Relaxed structures from a DFT study of the aqueous equilibrium [Ba(H2O)9]²⁺ ⇌ [Ba(OH)(H2O)7]⁺ + H2O + H⁺

They can include metastable forms and fragments. Learned potentials proposed many of the starting structures.

A dissolved species (1 Ba, 16 H and 8 O atoms, charge +2, singlet), relaxed in B3LYP-D4 in a continuum of water:
25
pbc="F F F"
Ba 0 0.019 -0.004
O 2.611 0.509 -0.924
O 0.275 1.404 2.416
O 0.27 2.749 -0.682
O -0.56 0.263 -2.745
O 0.214 -2.483 -1.274
O -2.618 1.04 -0.099
O 1.756 -1.509 1.595
O -1.631 -1.652 1.547
H -3.282 0.928 0.599
H 0.71 -2.617 -2.096
H 3.335 -0.126 -0.811
H -0.938 -0.428 -3.309
H 1.906 -2.454 1.438
H 0.08 2.348 2.52
H 1.09 3.239 -0.517
H -1.348 -2.39 2.108
H -2.6 -1.669 1.576
H -3.127 1.085 -0.923
H 0.309 -3.316 -0.787
H 1.833 -1.402 2.555
H 2.797 0.953 -1.766
H 0.135 1.02 3.295
H -0.438 3.392 -0.526
H -0.777 1.097 -3.187

A dissolved species (1 Ba, 14 H and 7 O atoms, charge +2, singlet), relaxed in B3LYP-D4 in a continuum of water:
22
pbc="F F F"
Ba 0.015 -0.061 0.084
O 0.427 2.648 0.55
O -0.778 -1.429 2.373
O 2.277 -0.549 1.617
O -2.564 0.812 0.668
O -0.894 0.649 -2.463
O 2.255 0.129 -1.55
O -0.738 -2.44 -1.128
H 2.297 -0.74 2.568
H 2.263 0.29 -2.506
H -0.23 -2.062 2.861
H -3.051 1.456 0.131
H -0.263 3.318 0.678
H -0.746 -2.615 -2.082
H -0.659 1.491 -2.883
H -1.693 -1.677 2.579
H -0.793 -3.313 -0.71
H 3.17 -0.093 -1.321
H 3.191 -0.324 1.383
H -1.792 0.457 -2.776
H -2.929 0.903 1.562
H 1.236 3.15 0.363

A dissolved species (1 Ba, 18 H and 9 O atoms, charge +2, singlet), relaxed in B3LYP-D4 in a continuum of water:
28
pbc="F F F"
Ba -0.122 -0.027 0.006
O 0.616 -1.236 -2.526
O -2.69 -1.201 0.234
O -0.264 -0.7 2.762
O -2.006 1.792 1.117
O 2.56 -0.74 0.593
O 1.606 1.324 -1.922
O 1.11 2.194 1.258
O -1.573 1.138 -2.129
O 0.05 -2.848 0.262
H 2.055 2.378 1.141
H 0.692 -3.366 -0.25
H 0.546 -0.791 3.287
H 1.192 -2.013 -2.575
H -2.825 -2.098 0.576
H -1.467 0.791 -3.028
H 2.932 -1.578 0.277
H 1.283 2.107 -2.396
H -2.96 1.641 1.03
H 1.197 -0.473 -2.715
H 0.063 -3.245 1.146
H 0.944 2.353 2.201
H -2.511 1.371 -2.06
H 3.3 -0.114 0.562
H -0.877 -0.216 3.336
H -1.902 2.754 1.047
H -3.486 -0.712 0.495
H 2.536 1.516 -1.728

A dissolved species (1 Ba, 12 H and 6 O atoms, charge +2, singlet), relaxed in B3LYP-D4 in a continuum of water:
19
pbc="F F F"
Ba 0.033 -0.023 -0.018
O -1.419 1.171 -2.01
O -1.676 1.531 1.512
O -1.174 -1.904 1.58
O 1.669 1.305 1.753
O 2.505 0.177 -1.219
O 0.17 -2.385 -1.447
H 0.726 -2.552 -2.224
H 1.392 1.671 2.608
H 3.144 0.893 -1.083
H -1.018 -2.861 1.556
H -2.065 1.888 -1.915
H -1.549 2.482 1.656
H -1.362 1.003 -2.964
H -2.638 1.403 1.521
H -0.538 -3.046 -1.497
H 2.771 -0.247 -2.05
H 2.634 1.23 1.809
H -1.606 -1.736 2.432

A dissolved species with 12 outer waters (1 Ba, 42 H and 21 O atoms, charge +2, singlet), relaxed in B3LYP-D4 in a continuum of water:
64
pbc="F F F"
Ba -0.004 0.272 -0.334
O 1.831 -0.358 -2.507
O -2.711 -0.826 -0.273
O -0.607 -0.21 2.43
O -1.97 2.248 -0.044
O 2.48 -0.792 0.766
O 0.6 2.61 -1.922
O 1.319 2.364 1.208
O -1.676 -0.054 -2.715
O 0.063 -2.583 -0.808
H 0.908 3.207 0.913
H -0.537 -2.919 -1.491
H -0.007 -0.931 2.726
H 2.383 -1.11 -2.207
H -2.812 -1.656 0.242
H -1.222 -0.732 -3.27
H 2.788 -1.464 0.118
H 0.024 2.602 -2.724
H -2.703 2.035 0.57
H 2.435 0.412 -2.596
H -0.125 -3.116 0.004
H 1.106 2.285 2.169
H -2.315 -0.511 -2.135
H 3.11 -0.04 0.705
H -1.509 -0.457 2.741
H -1.634 3.133 0.185
H -3.278 -0.175 0.192
H 1.531 2.532 -2.221
O -0.081 4.396 -0.024
H 0.157 5.324 -0.163
H 0.195 3.908 -0.842
O -1.339 2.412 -3.839
H -1.102 2.272 -4.768
H -1.586 1.519 -3.498
O 1.35 -2.094 2.838
H 1.916 -1.626 2.172
H 1.896 -2.231 3.626
O -3.18 -0.902 3.14
H -3.429 -1.109 4.053
H -3.199 -1.755 2.64
O 3.753 1.646 0.354
H 4.495 2.04 0.838
H 2.926 2.045 0.737
O -0.31 -3.833 1.586
H 0.329 -3.302 2.125
H -0.048 -4.761 1.686
O -4.001 1.053 1.419
H -4.954 1.222 1.42
H -3.83 0.421 2.157
O 3.274 1.983 -2.323
H 3.592 1.93 -1.387
H 3.992 2.377 -2.839
O -2.908 -3.011 1.453
H -2.003 -3.396 1.552
H -3.514 -3.76 1.351
O 0.435 1.927 3.759
H 1.08 1.598 4.403
H 0.005 1.118 3.382
O 0.032 -1.636 -4.136
H 0.762 -1.139 -3.694
H 0.103 -1.418 -5.077
O 2.746 -2.648 -1.25
H 3.195 -3.488 -1.42
H 1.782 -2.846 -1.153

A dissolved species with 12 outer waters (1 Ba, 42 H and 21 O atoms, charge +2, singlet), relaxed in B3LYP-D4 in a continuum of water:
64
pbc="F F F"
Ba -0.068 0.239 0.093
O 0.066 -0.717 -2.585
O -1.408 -2.322 -0.134
O -0.096 -0.677 2.921
O -2.837 0.52 0.884
O 2.139 0.652 2.003
O 1.777 2.25 -0.826
O -0.622 2.602 1.678
O -1.507 1.942 -1.794
O 1.645 -2.173 0.221
H 0.237 3.045 1.851
H 1.436 -2.681 -0.59
H 0.76 -0.208 2.98
H 0.277 -1.676 -2.579
H -1.221 -2.796 0.705
H -2.088 1.322 -2.285
H 2.932 0.234 1.603
H 1.42 2.675 -1.638
H -3.365 -0.11 0.342
H 0.778 -0.268 -3.108
H 1.194 -2.674 0.941
H -0.981 2.298 2.534
H -2.092 2.513 -1.246
H 2.305 1.616 2.019
H -0.775 -0.096 3.33
H -3.112 1.417 0.604
H -2.376 -2.212 -0.229
H 2.605 1.802 -1.122
O 3.915 0.773 -1.718
H 4.778 1.192 -1.849
H 4.028 0.146 -0.959
O 3.946 -0.833 0.483
H 4.709 -1.363 0.755
H 3.185 -1.464 0.385
O -3.881 -1.338 -0.858
H -3.531 -1.014 -1.725
H -4.778 -1.662 -1.025
O -2.581 -0.292 -3.035
H -1.619 -0.534 -3.013
H -2.862 -0.372 -3.959
O 0.054 -5.39 3.865
H 0.755 -5.293 4.529
H -0.756 -5.511 4.385
O 2.03 0.7 -3.841
H 1.582 1.566 -3.726
H 2.732 0.692 -3.157
O 0.323 -3.371 -1.941
H -0.455 -3.19 -1.358
H 0.17 -4.229 -2.362
O 0.543 2.991 -3.178
H -0.312 2.696 -2.769
H 0.385 3.868 -3.557
O -2.816 3.259 0.213
H -2.019 3.265 0.796
H -3.275 4.1 0.351
O -0.083 -3.256 2.094
H -0.037 -3.983 2.755
H -0.125 -2.408 2.591
O -2.14 1.046 3.49
H -2.809 1.081 4.189
H -2.607 0.783 2.663
O 2.003 3.417 1.595
H 2.516 4.232 1.689
H 2.012 3.178 0.633

A dissolved species with 12 outer waters (1 Ba, 40 H and 20 O atoms, charge +2, singlet), relaxed in B3LYP-D4 in a continuum of water:
61
pbc="F F F"
Ba 0.095 -0.287 -0.672
O 2.505 0.15 -2.14
O 0.222 1.247 1.734
O 0.312 2.486 -1.441
O -1.199 -0.316 -3.188
O 1.009 -2.906 -1.396
O -2.439 0.888 0.044
O 2.37 -0.979 0.972
O -1.775 -2.253 0.044
H -2.77 0.337 0.796
H 1.986 -2.862 -1.385
H 3.09 -0.619 -1.969
H -2.149 -0.149 -2.982
H 2.044 -1.526 1.724
H -0.333 2.054 1.668
H 1.246 2.731 -1.237
H -1.283 -3.021 0.408
H -2.339 -1.918 0.777
H -2.29 1.781 0.42
H 0.768 -3.474 -0.632
H 2.691 -0.134 1.355
H 2.455 0.27 -3.121
H 1.154 1.539 1.855
H -0.242 3.121 -0.963
H -0.901 0.491 -3.662
O -3.749 0.216 -2.25
H -4.191 0.972 -2.664
H -3.369 0.565 -1.406
O 1.114 -2.519 2.876
H 0.435 -1.869 3.194
H 1.55 -2.864 3.669
O 0.07 -4.132 0.93
H 0.46 -3.661 1.707
H -0.032 -5.058 1.193
O -5.511 -1.044 3.331
H -5.801 -0.207 3.729
H -5.534 -1.681 4.063
O 2.151 0.641 -4.799
H 2.84 1.205 -5.181
H 1.372 1.235 -4.669
O -3.075 -0.862 2.037
H -2.342 -0.782 2.69
H -3.918 -0.927 2.542
O 2.931 1.652 1.682
H 3.566 2.06 2.289
H 3.087 2.055 0.792
O 3.703 -2.104 -1.084
H 4.606 -2.426 -0.951
H 3.392 -1.748 -0.214
O -1.66 3.272 1.333
H -2.199 3.564 2.085
H -1.447 4.084 0.846
O -0.722 -0.592 3.462
H -0.355 0.147 2.906
H -0.733 -0.258 4.372
O -0.077 2.069 -4.113
H -0.5 2.797 -4.591
H 0.042 2.374 -3.18
O 3.002 2.495 -0.907
H 3.684 3.044 -1.321
H 2.989 1.636 -1.407

A dissolved species with 12 outer waters (1 Ba, 40 H and 20 O atoms, charge +2, singlet), relaxed in B3LYP-D4 in a continuum of water:
61
pbc="F F F"
Ba -0.354 0.631 -0.133
O 2.325 0.781 -1.148
O 0.535 2.422 1.911
O -0.147 3.269 -1.306
O -0.814 0.714 -3.006
O -0.075 -2.01 -1.209
O -3.045 1.469 -0.511
O 1.512 -0.677 1.622
O -2.224 -0.894 1.267
H -3.536 0.646 -0.725
H 0.833 -2.042 -1.588
H 2.862 1.191 -0.439
H -1.284 -0.121 -3.215
H 1.951 -1.509 1.33
H 1.502 2.264 1.941
H 0.582 3.238 -1.955
H -1.997 -1.703 1.776
H -2.919 -1.15 0.626
H -3.073 2.017 -1.322
H -0.096 -2.751 -0.56
H 1.135 -0.873 2.512
H 2.289 1.399 -1.913
H 0.176 2.112 2.782
H 0.061 3.975 -0.648
H -1.473 1.43 -3.135
O 1.513 2.207 -3.332
H 0.752 1.597 -3.457
H 1.891 2.359 -4.211
O 3.147 1.479 1.445
H 3.966 1.478 1.961
H 2.702 0.612 1.628
O 0.208 -4.022 0.699
H 0.149 -4.949 0.421
H 1.173 -3.808 0.742
O 0.243 -1.213 4.003
H -0.341 -1.94 3.667
H 0.748 -1.59 4.74
O -2.128 -1.748 -2.913
H -1.361 -2.009 -2.338
H -2.231 -2.452 -3.57
O 2.613 -1.815 -1.829
H 3.13 -1.958 -2.636
H 2.637 -0.841 -1.644
O -0.616 1.401 4.151
H -0.341 0.454 4.177
H -0.35 1.768 5.007
O -3.947 -1.134 -0.937
H -3.404 -1.439 -1.705
H -4.833 -1.504 -1.065
O -1.292 -3.049 2.733
H -0.745 -3.515 2.05
H -1.842 -3.725 3.156
O -2.413 2.989 -2.76
H -1.625 3.324 -2.265
H -2.727 3.717 -3.315
O 2.705 -2.974 0.622
H 3.564 -3.296 0.933
H 2.839 -2.651 -0.303
O 0.178 4.91 0.853
H 0.325 4.08 1.372
H 0.988 5.429 0.967
